Relaxed structures: Fm-3m InTe(111) on R-3m Bi2Te2Se(0001)

1 cell of InTe(111) on 1 of Bi2Te2Se(0001), with [1-10] along [1-210]; the film is strained by −1.7% and −1.7% in the plane and +2.0% along its normal. The learned potential PET-MAD placed the film on the substrate, for up to three pairs of terminations. DFT then relaxed up to 6 Å on each side of the interface, with the rest of the substrate held and the rest of the film rigid, and the same atoms of each slab alone.

The interface (6 Bi, 4 In, 3 Se and 10 Te atoms), relaxed in r2SCAN+rVV10:
23
Lattice="4.3063 0 0 -2.1532 3.7294 0 0 0 56" pbc="T T F"
Te 0.008 0.005 6.649
Bi 2.159 1.248 8.404
Se 0.005 2.49 10.255
Bi 0 0 12.091
Te 2.153 1.243 13.85
Te 0 2.486 16.955
Bi 0 0 18.713
Se 2.153 1.243 20.56
Bi 0 2.486 22.407
Te 0 0 24.165
Te 2.153 1.243 27.27
Bi 0 2.486 29.028
Se -2.134 3.716 30.884
Bi 2.147 1.244 32.703
Te 0 2.483 34.523
In 4.289 0.006 36.748
Te 2.11 1.263 38.656
In -0.03 2.498 40.464
Te 4.283 0.009 42.335
In 2.129 1.252 44.161
Te -0.025 2.497 45.854
In 2.132 3.725 47.96
Te 2.13 1.24 49.382

The strained slab of Fm-3m InTe(111) alone (4 In and 4 Te atoms), relaxed in r2SCAN+rVV10:
8
Lattice="4.3063 0 0 -2.1532 3.7294 0 0 0 25.92" pbc="T T F"
In -2.107 3.694 6.638
Te 2.161 1.231 8.582
In 0.018 2.467 10.423
Te 2.158 3.719 12.271
In 2.158 1.233 14.097
Te 0.003 2.478 15.79
In 2.16 3.705 17.896
Te 2.158 1.22 19.318

The interface (6 Bi, 4 In, 3 Se and 10 Te atoms), relaxed in r2SCAN+rVV10:
23
Lattice="4.3063 0 0 -2.1532 3.7294 0 0 0 57.6" pbc="T T F"
Te 0.008 0.005 6.993
Bi 2.159 1.248 8.748
Se 0.005 2.49 10.599
Bi 0 0 12.435
Te 2.153 1.243 14.194
Te 0 2.486 17.299
Bi 0 0 19.057
Se 2.153 1.243 20.904
Bi 0 2.486 22.75
Te 0 0 24.509
Te 2.153 1.243 27.613
Bi 0 2.486 29.372
Se -2.15 3.726 31.213
Bi 2.16 1.234 33.051
Te 0.001 2.482 34.802
Te 0.001 0.012 37.923
In -0.004 2.502 39.365
Te 2.143 1.263 41.429
In 4.29 0.024 43.141
Te -0.016 2.51 44.966
In 2.14 1.267 46.825
Te 4.292 0.024 48.645
In -0.014 2.517 50.637

The strained slab of Fm-3m InTe(111) alone (4 In and 4 Te atoms), relaxed in r2SCAN+rVV10:
8
Lattice="4.3063 0 0 -2.1532 3.7294 0 0 0 25.92" pbc="T T F"
Te 0.021 0.004 6.601
In 0.014 2.494 8.038
Te 2.157 1.256 10.113
In -0.001 0.016 11.824
Te -0.001 2.503 13.649
In 2.155 1.26 15.508
Te 0.001 0.017 17.328
In 0.002 2.509 19.32
